Relaxed structures: P4/nmm PbClF(001) on Amm2 BaTiO3(010)

4 cells of PbClF(001) on 3 of BaTiO3(010), with [110] along [001]; the film is strained by +3.1% and −1.7% in the plane and −0.6% along its normal. The learned potential PET-MAD placed the film on the substrate, for up to three pairs of terminations. DFT then relaxed up to 6 Å on each side of the interface, with the rest of the substrate held and the rest of the film rigid, and the same atoms of each slab alone.

The interface (21 Ba, 24 Cl, 24 F, 63 O, 24 Pb and 21 Ti atoms), relaxed in r2SCAN+rVV10:
177
Lattice="0 5.6833 0 -11.9147 0 0 0 0 53.76" pbc="T T F"
O -9.931 1.417 6.729
O -5.96 1.417 6.729
O -1.988 1.417 6.729
Ba -11.912 0.006 7.789
Ba -7.94 0.006 7.789
Ba -3.968 0.006 7.789
O -7.948 3.015 7.886
O -3.977 3.015 7.886
O -0.005 3.015 7.886
Ti -9.919 2.628 7.972
Ti -5.948 2.628 7.972
Ti -1.976 2.628 7.972
O -9.932 4.432 9.272
O -5.961 4.432 9.272
O -1.989 4.432 9.272
O -9.928 1.513 9.392
O -5.957 1.513 9.392
O -1.985 1.513 9.392
O -7.946 0.065 10.721
O -3.975 0.065 10.721
O -0.003 0.065 10.721
Ti -9.923 5.599 10.718
Ti -5.951 5.599 10.718
Ti -1.98 5.599 10.718
Ba -11.912 2.854 10.771
Ba -7.94 2.854 10.771
Ba -3.969 2.854 10.771
O -9.929 4.354 12.135
O -5.957 4.354 12.135
O -1.986 4.354 12.135
O -9.929 1.513 12.182
O -5.957 1.513 12.182
O -1.986 1.513 12.182
Ba -7.943 0.007 13.575
Ba -3.972 0.007 13.575
Ba 0 0.007 13.575
Ti -9.929 2.783 13.575
Ti -5.957 2.783 13.575
Ti -1.986 2.783 13.575
O -7.943 2.919 13.575
O -3.972 2.919 13.575
O 0 2.919 13.575
O -9.929 1.513 14.969
O -5.957 1.513 14.969
O -1.986 1.513 14.969
O -9.929 4.354 15.016
O -5.957 4.354 15.016
O -1.986 4.354 15.016
O -7.943 0.078 16.41
O -3.972 0.078 16.41
O 0 0.078 16.41
Ba -7.943 2.849 16.41
Ba -3.972 2.849 16.41
Ba 0 2.849 16.41
Ti -9.929 5.625 16.41
Ti -5.957 5.625 16.41
Ti -1.986 5.625 16.41
O -9.929 1.513 17.85
O -5.957 1.513 17.85
O -1.986 1.513 17.85
O -9.929 4.354 17.804
O -5.957 4.354 17.804
O -1.986 4.354 17.804
Ba -7.943 0.007 19.244
Ba -3.972 0.007 19.244
Ba 0 0.007 19.244
Ti -9.929 2.783 19.244
Ti -5.957 2.783 19.244
Ti -1.986 2.783 19.244
O -7.943 2.919 19.244
O -3.972 2.919 19.244
O 0 2.919 19.244
O -5.948 1.518 20.62
O -1.984 1.518 20.622
O -9.923 1.492 20.652
O -9.922 4.346 20.657
O -5.944 4.344 20.718
O -1.982 4.348 20.72
Ba -7.954 2.859 22.044
Ba -0.015 2.874 22.045
Ti -9.992 0.041 22.057
O -11.886 0.074 22.079
O -7.895 0.068 22.085
O -3.942 0.062 22.091
Ba -3.984 2.863 22.073
Ti -6.001 5.61 22.111
Ti -2.06 5.616 22.111
O -5.89 1.525 23.447
O -2.028 1.53 23.443
O -9.92 4.269 23.389
O -9.912 1.354 23.529
O -5.942 4.435 23.576
O -1.966 4.439 23.573
O -11.877 2.894 24.77
O -7.937 2.889 24.766
Ti -9.961 3.056 24.8
Ba -7.998 0.034 24.919
Ba -11.873 0.051 24.921
Ti -6.021 2.677 24.852
Ti -1.992 2.684 24.853
O -3.936 2.983 24.976
Ba -3.982 0.029 25.111
O -6.109 1.442 26.119
O -1.812 1.457 26.12
O -9.915 4.277 26.101
Cl -9.921 1.444 27.22
Cl -6.516 4.264 27.346
Cl -1.39 4.272 27.358
Cl -3.959 1.355 28.069
Pb -6.775 1.44 28.51
Pb -1.144 1.443 28.508
Pb -9.919 4.235 28.526
Pb -3.958 4.23 29.016
F -11.392 2.842 29.991
F -8.443 2.841 29.988
F -11.392 5.664 29.997
F -8.444 5.662 29.995
F -5.529 2.831 30.208
F -2.389 2.831 30.21
F -5.522 5.634 30.22
F -2.397 5.636 30.222
Pb -9.918 1.401 31.4
Pb -7.058 4.254 31.587
Pb -0.861 4.256 31.589
Pb -3.959 1.385 31.7
Cl -6.939 1.402 32.62
Cl -0.981 1.402 32.62
Cl -9.917 4.244 32.62
Cl -3.96 4.244 32.62
Cl -9.915 1.404 34.752
Cl -3.958 1.404 34.752
Cl -6.937 4.246 34.752
Cl -0.979 4.246 34.752
Pb -6.94 1.402 35.794
Pb -0.983 1.402 35.794
Pb -9.919 4.244 35.794
Pb -3.962 4.244 35.794
F -11.408 2.82 37.261
F -8.431 2.821 37.264
F -5.451 2.82 37.261
F -2.474 2.821 37.264
F -11.41 5.663 37.264
F -8.43 5.662 37.261
F -5.452 5.663 37.264
F -2.472 5.662 37.261
Pb -9.917 1.405 38.73
Pb -3.959 1.405 38.73
Pb -6.938 4.246 38.73
Pb -0.981 4.246 38.73
Cl -6.939 1.402 39.772
Cl -0.981 1.402 39.772
Cl -9.917 4.244 39.772
Cl -3.96 4.244 39.772
Cl -9.915 1.404 41.903
Cl -3.958 1.404 41.903
Cl -6.937 4.246 41.903
Cl -0.979 4.246 41.903
Pb -6.94 1.405 42.965
Pb -0.982 1.405 42.965
Pb -9.918 4.247 42.965
Pb -3.961 4.247 42.965
F -11.403 2.826 44.431
F -8.425 2.827 44.438
F -5.446 2.826 44.431
F -2.468 2.827 44.438
F -11.404 5.669 44.438
F -8.425 5.668 44.431
F -5.447 5.669 44.438
F -2.467 5.668 44.431
Pb -9.927 1.407 45.915
Pb -3.969 1.407 45.915
Pb -6.948 4.249 45.915
Pb -0.991 4.249 45.915
Cl -6.925 1.403 46.994
Cl -0.968 1.403 46.994
Cl -9.904 4.245 46.994
Cl -3.947 4.245 46.994

The strained slab of P4/nmm PbClF(001) alone (24 Cl, 24 F and 24 Pb atoms), relaxed in r2SCAN+rVV10:
72
Lattice="0 5.6833 0 -11.9147 0 0 0 0 33.6" pbc="T T F"
Cl -9.874 1.406 7.11
Cl -3.918 1.405 7.113
Cl -6.895 4.247 7.119
Cl -0.94 4.247 7.111
Pb -7.002 1.407 8.185
Pb -1.042 1.407 8.185
Pb -9.981 4.248 8.186
Pb -4.021 4.249 8.185
F -5.455 2.83 9.647
F -2.473 2.823 9.649
F -5.455 5.665 9.648
F -2.474 5.669 9.646
F -11.412 2.829 9.654
F -8.434 2.82 9.651
F -11.411 5.663 9.655
F -8.435 5.674 9.65
Pb -9.934 1.405 11.117
Pb -3.975 1.405 11.112
Pb -6.956 4.247 11.113
Pb -1 4.247 11.115
Cl -6.939 1.406 12.163
Cl -0.982 1.406 12.163
Cl -9.918 4.247 12.163
Cl -3.961 4.247 12.163
Cl -9.916 1.408 14.295
Cl -3.959 1.408 14.295
Cl -6.937 4.25 14.295
Cl -0.98 4.25 14.295
Pb -6.941 1.406 15.336
Pb -0.984 1.406 15.336
Pb -9.92 4.247 15.336
Pb -3.962 4.247 15.336
F -11.409 2.824 16.804
F -8.432 2.825 16.806
F -5.452 2.824 16.804
F -2.474 2.825 16.806
F -11.41 5.666 16.806
F -8.43 5.665 16.804
F -5.453 5.666 16.806
F -2.473 5.665 16.804
Pb -9.917 1.408 18.273
Pb -3.96 1.408 18.273
Pb -6.939 4.25 18.273
Pb -0.981 4.25 18.273
Cl -6.939 1.406 19.314
Cl -0.982 1.406 19.314
Cl -9.918 4.247 19.314
Cl -3.961 4.247 19.314
Cl -9.916 1.408 21.446
Cl -3.959 1.408 21.446
Cl -6.937 4.25 21.446
Cl -0.98 4.25 21.446
Pb -6.941 1.409 22.508
Pb -0.983 1.409 22.508
Pb -9.919 4.25 22.508
Pb -3.962 4.25 22.508
F -11.404 2.83 23.974
F -8.426 2.831 23.98
F -5.447 2.83 23.974
F -2.469 2.831 23.98
F -11.405 5.672 23.98
F -8.425 5.671 23.974
F -5.447 5.672 23.98
F -2.468 5.671 23.974
Pb -9.927 1.411 25.458
Pb -3.97 1.411 25.458
Pb -6.949 4.253 25.458
Pb -0.991 4.253 25.458
Cl -6.926 1.407 26.537
Cl -0.969 1.407 26.537
Cl -9.905 4.248 26.537
Cl -3.947 4.248 26.537
